Relaxed structures: Fm-3m CaO(100) on P63mc GaN(11-20)

5 cells of CaO(100) on 2 of GaN(11-20), with [031] along [1-101]; the film is strained by +2.9% and −3.3% in the plane and +0.3% along its normal. The learned potential PET-MAD placed the film on the substrate, for up to three pairs of terminations. DFT then relaxed up to 6 Å on each side of the interface, with the rest of the substrate held and the rest of the film rigid, and the same atoms of each slab alone.

The strained slab of Fm-3m CaO(100) alone (40 Ca and 40 O atoms), relaxed in r2SCAN+rVV10:
80
Lattice="5.1828 5.512 0 -5.1828 5.512 0 0 0 30.24" pbc="T T F"
Ca -0.123 3.152 6.763
Ca -3.232 4.255 6.763
O 1.95 4.254 6.784
O -1.159 5.356 6.784
Ca 4.023 5.357 6.763
O -4.269 6.459 6.784
Ca 0.914 6.459 6.763
Ca -2.196 7.562 6.763
O 2.987 7.561 6.784
O -0.123 8.664 6.784
O -0.123 3.152 9.115
O -3.232 4.255 9.115
Ca 1.951 4.255 9.125
Ca -1.159 5.357 9.125
O 4.024 5.357 9.115
Ca -4.269 6.459 9.125
O 0.914 6.459 9.115
O -2.196 7.562 9.115
Ca 2.987 7.562 9.125
Ca -0.122 8.664 9.125
Ca -0.122 3.152 11.514
Ca -3.232 4.255 11.514
O 1.951 4.255 11.514
O -1.159 5.357 11.514
Ca 4.024 5.357 11.514
O -4.268 6.459 11.514
Ca 0.914 6.46 11.514
Ca -2.195 7.562 11.514
O 2.987 7.562 11.514
O -0.122 8.664 11.514
O -0.122 3.152 13.918
O -3.232 4.255 13.918
Ca 1.951 4.255 13.918
Ca -1.159 5.357 13.918
O 4.024 5.357 13.918
Ca -4.268 6.459 13.918
O 0.914 6.46 13.918
O -2.195 7.562 13.918
Ca 2.987 7.562 13.918
Ca -0.122 8.664 13.918
Ca -0.122 3.152 16.322
Ca -3.232 4.255 16.322
O 1.951 4.255 16.322
O -1.159 5.357 16.322
Ca 4.024 5.357 16.322
O -4.268 6.459 16.322
Ca 0.914 6.46 16.322
Ca -2.195 7.562 16.322
O 2.987 7.562 16.322
O -0.122 8.664 16.322
O -0.122 3.152 18.726
O -3.232 4.255 18.726
Ca 1.951 4.255 18.726
Ca -1.159 5.357 18.726
O 4.024 5.357 18.726
Ca -4.268 6.459 18.726
O 0.914 6.46 18.726
O -2.195 7.562 18.726
Ca 2.987 7.562 18.726
Ca -0.122 8.664 18.726
Ca -0.123 3.153 21.119
Ca -3.232 4.255 21.119
O 1.95 4.255 21.108
O -1.16 5.358 21.108
Ca 4.023 5.358 21.119
O -4.269 6.46 21.108
Ca 0.914 6.46 21.119
Ca -2.196 7.562 21.119
O 2.986 7.562 21.108
O -0.123 8.665 21.108
O -0.123 3.151 23.454
O -3.233 4.253 23.454
Ca 1.95 4.255 23.488
Ca -1.16 5.357 23.488
O 4.023 5.355 23.454
Ca -4.269 6.459 23.488
O 0.913 6.458 23.454
O -2.196 7.56 23.454
Ca 2.987 7.562 23.488
Ca -0.123 8.664 23.488
